Relaxed structures from a DFT study of the ligand transfer F* + Zn(C2H5)2 → C2H5* + ZnF(C2H5), which hands C2H5 to a top Hf atom (originally bonded to 5 F and 3 O) on fluorinated monoclinic HfO2(-111), with 18.3 F per nm²

They can include metastable forms and reference structures, such as a clean host or a free molecule. Learned potentials proposed many of the starting structures, and made any amorphous part.

A slab (C4F48H10Hf36O48Zn), relaxed in r2SCAN+rVV10 with the first 48 atoms held:
147
Lattice="11.8704 0 0 -4.9449 11.0328 0 0 0 27.5" pbc="T T F"
F 9.338 1.95 6.002
F 3.736 5.632 6
F -1.868 9.308 6
F 6.496 1.331 6.55
F 0.893 5.012 6.549
F 7.156 8.689 6.55
F 2.478 2.904 6.79
F 8.741 6.584 6.793
F 3.136 10.257 6.793
F -0.059 2.375 6.91
F 6.208 6.051 6.912
F 0.603 9.726 6.913
F 7.902 3.656 7.112
F 2.297 7.333 7.113
F -3.308 11.009 7.113
F 10.588 0.273 7.436
F 4.982 3.952 7.436
F -0.624 7.63 7.437
O 4.238 0.622 7.831
Hf 9.644 2.478 7.787
O -1.368 4.301 7.831
Hf 4.039 6.155 7.787
O 4.898 7.978 7.832
Hf -1.566 9.832 7.786
Hf 6.326 0.195 8.047
Hf 0.721 3.875 8.045
Hf 6.986 7.552 8.046
Hf 3.796 2.488 8.232
Hf -1.809 6.166 8.234
Hf 4.457 9.844 8.233
F 8.348 0.873 8.5
F 2.743 4.551 8.499
F -2.862 8.229 8.502
Hf 0.484 0.349 8.714
Hf 6.749 4.027 8.713
Hf 1.143 7.705 8.713
F 1.806 2.053 8.871
O 5.873 2.157 8.941
F 8.072 5.729 8.873
O 0.267 5.835 8.941
F 2.467 9.407 8.875
O 6.533 9.512 8.942
O -0.677 2.062 9.205
O 5.588 5.74 9.205
O -0.017 9.419 9.206
O 8.494 3.226 9.455
O 2.889 6.904 9.455
O -2.716 10.583 9.456
O 3.812 2.912 10.17
O -1.794 6.587 10.168
O 4.469 10.271 10.177
O 6.604 0.207 10.493
O 0.999 3.87 10.475
O 7.261 7.565 10.483
O 0.215 0.25 10.818
O 6.475 3.928 10.816
O 0.871 7.607 10.815
Hf 5.508 1.974 11.09
Hf -0.092 5.643 11.082
Hf 6.147 9.338 11.106
O 4.208 0.421 11.269
Hf -0.296 2.307 11.294
O -1.389 4.095 11.262
Hf 5.974 5.996 11.305
O 4.865 7.776 11.265
Hf 0.369 9.668 11.3
O 9.626 1.69 11.526
Hf 8.529 3.478 11.515
Hf 2.924 7.145 11.517
O -1.586 9.037 11.535
Hf -2.675 10.827 11.504
O 4.034 5.358 11.55
Hf 8.355 0.132 11.736
Hf 2.74 3.804 11.715
Hf -2.866 7.472 11.7
O 1.763 1.845 11.998
O 8.015 5.534 11.988
O 2.422 9.204 11.986
O 1.64 5.571 12.322
O 7.245 1.912 12.351
O -3.972 9.259 12.352
O 4.424 2.856 12.636
O -1.164 6.529 12.624
O 5.106 10.234 12.66
O 0.389 9.915 13.347
O -0.278 2.509 13.352
O 6.028 6.305 13.362
O 2.616 0.009 13.613
O 8.933 3.766 13.586
O 3.296 7.387 13.607
O -3.208 7.286 13.843
O 2.359 3.613 13.862
F 6.41 3.763 13.918
F 0.835 7.4 13.925
O 3.005 10.976 13.871
F 0.157 0.014 14.123
Hf 1.473 1.749 14.091
Hf 7.753 5.438 14.107
Hf 2.136 9.109 14.074
F 5.471 1.217 14.312
F -0.097 4.877 14.307
F 6.168 8.666 14.437
Hf 4.422 3.288 14.57
Hf -1.137 6.941 14.558
Hf -3.601 9.25 14.637
Hf 5.046 10.668 14.648
Hf 7.487 1.925 14.755
Hf 1.934 5.58 14.767
O 9.551 1.532 14.95
O 4.024 5.168 14.938
O -1.553 8.813 14.941
Hf -1.423 3.317 15.033
Hf 4.86 7.01 15.053
Hf -0.747 10.661 15.068
F 3.874 9.137 15.348
F 3.241 1.806 15.369
F -2.343 5.519 15.389
F 0.343 2.186 15.695
F 6.599 5.828 15.704
F 0.994 9.489 15.691
F 8.238 3.475 15.853
F 2.727 7.045 15.927
F -2.877 10.692 15.91
F 5.753 2.875 16.002
F 0.199 6.52 15.997
F 7.328 0.785 16.248
F 7.973 8.212 16.194
F 1.795 4.43 16.259
F 6.048 10.443 16.281
F 4.518 0.157 16.845
F -1.174 3.796 16.838
F 5.16 7.504 16.852
H 3.189 9.73 17.597
H 0.716 0.551 18.088
H 7.737 9.059 18.547
C 3.43 9.71 18.664
Zn 5.353 9.684 18.897
H 8.019 0.806 19.027
H 3.039 8.75 19.022
C 0.93 0.128 19.073
H 2.019 0.126 19.19
C 7.253 9.758 19.237
H 1.629 10.852 19.182
C 2.708 10.866 19.367
H 0.53 0.827 19.811
H 7.464 9.38 20.243
H 2.852 10.833 20.449

A slab (C4F48H10Hf36O48Zn), relaxed in r2SCAN+rVV10 with the first 48 atoms held:
147
Lattice="11.8704 0 0 -4.9449 11.0328 0 0 0 27.5" pbc="T T F"
F 9.338 1.95 6.002
F 3.736 5.632 6
F -1.868 9.308 6
F 6.496 1.331 6.55
F 0.893 5.012 6.549
F 7.156 8.689 6.55
F 2.478 2.904 6.79
F 8.741 6.584 6.793
F 3.136 10.257 6.793
F -0.059 2.375 6.91
F 6.208 6.051 6.912
F 0.603 9.726 6.913
F 7.902 3.656 7.112
F 2.297 7.333 7.113
F -3.308 11.009 7.113
F 10.588 0.273 7.436
F 4.982 3.952 7.436
F -0.624 7.63 7.437
O 4.238 0.622 7.831
Hf 9.644 2.478 7.787
O -1.368 4.301 7.831
Hf 4.039 6.155 7.787
O 4.898 7.978 7.832
Hf -1.566 9.832 7.786
Hf 6.326 0.195 8.047
Hf 0.721 3.875 8.045
Hf 6.986 7.552 8.046
Hf 3.796 2.488 8.232
Hf -1.809 6.166 8.234
Hf 4.457 9.844 8.233
F 8.348 0.873 8.5
F 2.743 4.551 8.499
F -2.862 8.229 8.502
Hf 0.484 0.349 8.714
Hf 6.749 4.027 8.713
Hf 1.143 7.705 8.713
F 1.806 2.053 8.871
O 5.873 2.157 8.941
F 8.072 5.729 8.873
O 0.267 5.835 8.941
F 2.467 9.407 8.875
O 6.533 9.512 8.942
O -0.677 2.062 9.205
O 5.588 5.74 9.205
O -0.017 9.419 9.206
O 8.494 3.226 9.455
O 2.889 6.904 9.455
O -2.716 10.583 9.456
O 3.813 2.912 10.171
O -1.794 6.586 10.168
O 4.469 10.271 10.178
O 6.605 0.207 10.495
O 1 3.869 10.474
O 7.26 7.566 10.485
O 0.215 0.25 10.818
O 6.475 3.928 10.817
O 0.87 7.606 10.815
Hf 5.51 1.973 11.091
Hf -0.092 5.642 11.081
Hf 6.144 9.34 11.11
O 4.207 0.422 11.269
Hf -0.297 2.307 11.293
O -1.389 4.095 11.261
Hf 5.974 5.996 11.306
O 4.864 7.776 11.266
Hf 0.369 9.668 11.3
O 9.625 1.691 11.522
Hf 8.528 3.478 11.515
O 4.034 5.358 11.55
Hf 2.924 7.144 11.516
O -1.587 9.037 11.534
Hf -2.675 10.827 11.502
Hf 8.358 0.132 11.74
Hf 2.74 3.803 11.714
Hf -2.866 7.47 11.698
O 1.762 1.845 11.997
O 8.013 5.534 11.987
O 2.422 9.203 11.987
O 1.641 5.569 12.321
O 7.246 1.912 12.354
O -3.973 9.26 12.355
O 4.424 2.855 12.637
O -1.163 6.528 12.621
O 5.109 10.238 12.665
O 0.386 9.916 13.345
O -0.281 2.503 13.351
O 6.03 6.311 13.364
O 2.61 0.007 13.614
O 8.934 3.772 13.585
O 3.294 7.384 13.609
O -3.205 7.283 13.837
O 2.359 3.611 13.86
F 6.409 3.764 13.919
F 0.834 7.399 13.921
O 3.002 10.974 13.874
Hf 1.47 1.749 14.089
Hf 7.751 5.439 14.109
Hf 2.134 9.108 14.072
F 0.153 0.009 14.162
F 5.471 1.213 14.313
F -0.097 4.874 14.302
F 6.161 8.675 14.448
Hf 4.422 3.286 14.569
Hf -1.135 6.937 14.556
Hf -3.595 9.246 14.626
Hf 5.039 10.668 14.665
Hf 7.485 1.923 14.758
Hf 1.936 5.578 14.764
O 9.548 1.537 14.943
O 4.027 5.166 14.934
O -1.55 8.809 14.936
Hf -1.424 3.319 15.033
Hf 4.86 7.01 15.057
Hf -0.749 10.659 15.068
F 3.239 1.804 15.367
F -2.344 5.521 15.391
F 3.863 9.132 15.353
F 0.344 2.192 15.694
F 6.595 5.826 15.706
F 0.987 9.484 15.687
F 8.236 3.477 15.851
F 2.73 7.035 15.93
F -2.869 10.681 15.916
F 5.755 2.869 16.002
F 0.204 6.514 15.993
F 7.959 8.207 16.174
F 7.342 0.782 16.255
F 1.8 4.425 16.256
F 5.98 10.455 16.328
F 4.529 0.167 16.838
F -1.173 3.799 16.837
F 5.157 7.502 16.859
H 2.959 9.621 17.556
H -3.71 9.67 18.429
H 2.919 8.148 18.511
C 2.856 9.237 18.571
H 7.816 7.986 18.735
H 1.842 9.493 18.896
C 7.67 8.994 19.137
Zn 5.777 9.38 19.157
C 3.925 9.828 19.492
H 3.837 10.922 19.504
H -2.475 8.893 20.487
C -3.547 9.114 20.519
H 3.729 9.517 20.526
H -3.651 10.119 20.935
H 7.878 8.424 21.24

A slab (C4F48H10Hf36O48Zn), relaxed in r2SCAN+rVV10 with the first 48 atoms held:
147
Lattice="11.8704 0 0 -4.9449 11.0328 0 0 0 27.5" pbc="T T F"
F 9.338 1.95 6.002
F 3.736 5.632 6
F -1.868 9.308 6
F 6.496 1.331 6.55
F 0.893 5.012 6.549
F 7.156 8.689 6.55
F 2.478 2.904 6.79
F 8.741 6.584 6.793
F 3.136 10.257 6.793
F -0.059 2.375 6.91
F 6.208 6.051 6.912
F 0.603 9.726 6.913
F 7.902 3.656 7.112
F 2.297 7.333 7.113
F -3.308 11.009 7.113
F 10.588 0.273 7.436
F 4.982 3.952 7.436
F -0.624 7.63 7.437
O 4.238 0.622 7.831
Hf 9.644 2.478 7.787
O -1.368 4.301 7.831
Hf 4.039 6.155 7.787
O 4.898 7.978 7.832
Hf -1.566 9.832 7.786
Hf 6.326 0.195 8.047
Hf 0.721 3.875 8.045
Hf 6.986 7.552 8.046
Hf 3.796 2.488 8.232
Hf -1.809 6.166 8.234
Hf 4.457 9.844 8.233
F 8.348 0.873 8.5
F 2.743 4.551 8.499
F -2.862 8.229 8.502
Hf 0.484 0.349 8.714
Hf 6.749 4.027 8.713
Hf 1.143 7.705 8.713
F 1.806 2.053 8.871
O 5.873 2.157 8.941
F 8.072 5.729 8.873
O 0.267 5.835 8.941
F 2.467 9.407 8.875
O 6.533 9.512 8.942
O -0.677 2.062 9.205
O 5.588 5.74 9.205
O -0.017 9.419 9.206
O 8.494 3.226 9.455
O 2.889 6.904 9.455
O -2.716 10.583 9.456
O 3.811 2.911 10.171
O -1.794 6.593 10.171
O 4.472 10.268 10.174
O 6.604 0.203 10.483
O 0.995 3.879 10.477
O 7.26 7.558 10.478
O 0.21 0.252 10.816
O 6.477 3.927 10.816
O 0.87 7.606 10.815
Hf 5.503 1.972 11.089
Hf -0.103 5.651 11.089
Hf 6.165 9.326 11.091
O 4.213 0.419 11.271
Hf -0.292 2.311 11.295
O -1.396 4.097 11.263
Hf 5.971 5.989 11.297
O 4.87 7.774 11.271
Hf 0.369 9.665 11.299
O 9.631 1.684 11.537
Hf 8.531 3.472 11.511
O 4.024 5.36 11.531
Hf 2.924 7.146 11.513
O -1.578 9.039 11.535
Hf -2.68 10.825 11.514
Hf 8.346 0.127 11.72
Hf 2.736 3.808 11.714
Hf -2.868 7.488 11.716
O 1.762 1.85 11.987
O 8.023 5.533 11.984
O 2.421 9.202 11.989
O 7.247 1.902 12.339
O 1.636 5.579 12.33
O -3.965 9.259 12.328
O 4.433 2.867 12.636
O -1.177 6.54 12.64
O 5.092 10.213 12.647
O -0.255 2.565 13.347
O 5.996 6.225 13.352
O 0.396 9.898 13.354
O 2.654 0.051 13.607
O 8.92 3.742 13.601
O 3.308 7.394 13.61
F 0.171 0.054 13.935
O 2.368 3.622 13.855
F 6.44 3.727 13.94
O -3.241 7.301 13.858
F 0.828 7.398 13.943
O 3.02 10.962 13.856
Hf 1.494 1.757 14.086
Hf 7.753 5.442 14.082
Hf 2.149 9.103 14.09
F 5.488 1.212 14.3
F -0.111 4.895 14.315
F 6.159 8.56 14.314
Hf 4.445 3.283 14.573
Hf -1.164 6.959 14.579
Hf 5.108 10.633 14.584
Hf 7.518 1.889 14.735
Hf 1.915 5.574 14.766
Hf -3.692 9.251 14.779
O 9.607 1.48 14.892
Hf -1.41 3.298 15.015
O 4.003 5.148 14.981
Hf 4.854 6.973 15.044
O -1.601 8.827 14.97
Hf -0.748 10.652 15.034
F 3.248 1.833 15.38
F -2.358 5.502 15.382
F 3.912 9.175 15.38
F 0.326 2.111 15.684
F 6.605 5.802 15.693
F 0.996 9.471 15.695
F 8.328 3.357 15.905
F 2.708 7.062 15.913
F -2.883 10.741 15.912
F 5.777 2.85 16.004
F 0.166 6.537 16.017
F 6.467 10.197 16
F 7.349 0.751 16.234
F 1.741 4.422 16.253
F 8.029 8.095 16.263
F 4.523 0.161 16.811
F -1.092 3.819 16.814
F 5.176 7.511 16.822
H 9.722 0.8 17.34
H 6.282 4.17 18.068
H 8.629 5.196 18.135
H 0.034 1.682 18.333
C 9.809 1.061 18.405
Zn 9.023 2.818 18.671
H 6.746 10.997 18.664
H 9.2 0.312 18.923
C 11.272 0.957 18.85
C 8.245 4.566 18.948
C 6.713 4.619 18.967
H 6.341 5.647 19.025
H 6.302 4.076 19.821
H -0.498 1.153 19.92
H 8.643 5.005 19.869

A slab (C2F47H5Hf36O48), relaxed in r2SCAN+rVV10 with the first 48 atoms held:
138
Lattice="11.8704 0 0 -4.9449 11.0328 0 0 0 27.5" pbc="T T F"
F 9.338 1.95 6.002
F 3.736 5.632 6
F -1.868 9.308 6
F 6.496 1.331 6.55
F 0.893 5.012 6.549
F 7.156 8.689 6.55
F 2.478 2.904 6.79
F 8.741 6.584 6.793
F 3.136 10.257 6.793
F -0.059 2.375 6.91
F 6.208 6.051 6.912
F 0.603 9.726 6.913
F 7.902 3.656 7.112
F 2.297 7.333 7.113
F -3.308 11.009 7.113
F 10.588 0.273 7.436
F 4.982 3.952 7.436
F -0.624 7.63 7.437
O 4.238 0.622 7.831
Hf 9.644 2.478 7.787
O -1.368 4.301 7.831
Hf 4.039 6.155 7.787
O 4.898 7.978 7.832
Hf -1.566 9.832 7.786
Hf 6.326 0.195 8.047
Hf 0.721 3.875 8.045
Hf 6.986 7.552 8.046
Hf 3.796 2.488 8.232
Hf -1.809 6.166 8.234
Hf 4.457 9.844 8.233
F 8.348 0.873 8.5
F 2.743 4.551 8.499
F -2.862 8.229 8.502
Hf 0.484 0.349 8.714
Hf 6.749 4.027 8.713
Hf 1.143 7.705 8.713
F 1.806 2.053 8.871
O 5.873 2.157 8.941
F 8.072 5.729 8.873
O 0.267 5.835 8.941
F 2.467 9.407 8.875
O 6.533 9.512 8.942
O -0.677 2.062 9.205
O 5.588 5.74 9.205
O -0.017 9.419 9.206
O 8.494 3.226 9.455
O 2.889 6.904 9.455
O -2.716 10.583 9.456
O 3.814 2.915 10.169
O -1.794 6.586 10.171
O 4.47 10.27 10.176
O 6.604 0.206 10.49
O 0.998 3.874 10.479
O 7.262 7.566 10.483
O 0.215 0.248 10.82
O 6.475 3.93 10.818
O 0.871 7.605 10.816
Hf 5.506 1.973 11.09
Hf -0.094 5.643 11.084
Hf 6.149 9.338 11.107
O 4.209 0.419 11.265
Hf -0.295 2.307 11.302
O -1.391 4.096 11.275
Hf 5.974 5.996 11.303
O 4.864 7.777 11.261
Hf 0.37 9.667 11.299
O 9.623 1.69 11.526
Hf 8.529 3.477 11.518
O 4.032 5.361 11.55
Hf 2.925 7.148 11.513
O -1.584 9.034 11.533
Hf -2.675 10.825 11.504
Hf 8.356 0.13 11.732
Hf 2.741 3.802 11.713
Hf -2.866 7.472 11.705
O 1.777 1.843 11.987
O 8.018 5.538 11.987
O 2.42 9.205 11.985
O 7.239 1.909 12.349
O 1.64 5.575 12.334
O -3.971 9.254 12.357
O 4.421 2.853 12.635
O -1.162 6.53 12.629
O 5.104 10.228 12.662
O -0.262 2.499 13.344
O 0.388 9.914 13.349
O 6.027 6.307 13.357
O 2.616 0.006 13.612
O 8.875 3.746 13.597
O 3.296 7.398 13.606
O 2.36 3.615 13.86
F 6.386 3.77 13.919
O -3.208 7.285 13.859
F 0.83 7.403 13.94
O 3.004 10.978 13.863
F 0.156 0.017 14.109
Hf 1.467 1.752 14.083
Hf 7.742 5.438 14.103
Hf 2.139 9.117 14.078
F 5.478 1.222 14.313
F -0.093 4.872 14.33
F 6.166 8.661 14.441
Hf 4.416 3.292 14.57
Hf -1.142 6.952 14.561
Hf 5.048 10.679 14.647
Hf 7.5 1.944 14.719
Hf 1.941 5.588 14.736
Hf -3.609 9.258 14.651
O 9.559 1.545 14.92
O 4.022 5.178 14.922
O -1.559 8.824 14.951
Hf -1.436 3.337 15.072
Hf 4.857 7.018 15.052
Hf -0.747 10.671 15.057
F 3.244 1.802 15.366
F -2.324 5.491 15.381
F 3.867 9.159 15.374
F 0.365 2.231 15.697
F 6.601 5.844 15.705
F 0.997 9.504 15.693
F 8.213 3.481 15.861
F 2.702 7.061 15.91
F -2.897 10.712 15.911
F 5.73 2.884 16.009
F 0.162 6.527 16.019
F 7.356 0.808 16.231
F 7.979 8.226 16.217
F 1.819 4.46 16.256
F 6.075 10.442 16.26
F 4.502 0.146 16.845
F 5.12 7.474 16.86
C -1.261 3.648 17.239
H -0.244 4.001 17.45
H -1.949 4.435 17.567
H 11.011 1.555 17.771
H 9.31 2.011 17.896
C 10.333 2.366 18.043
H 10.458 2.537 19.115
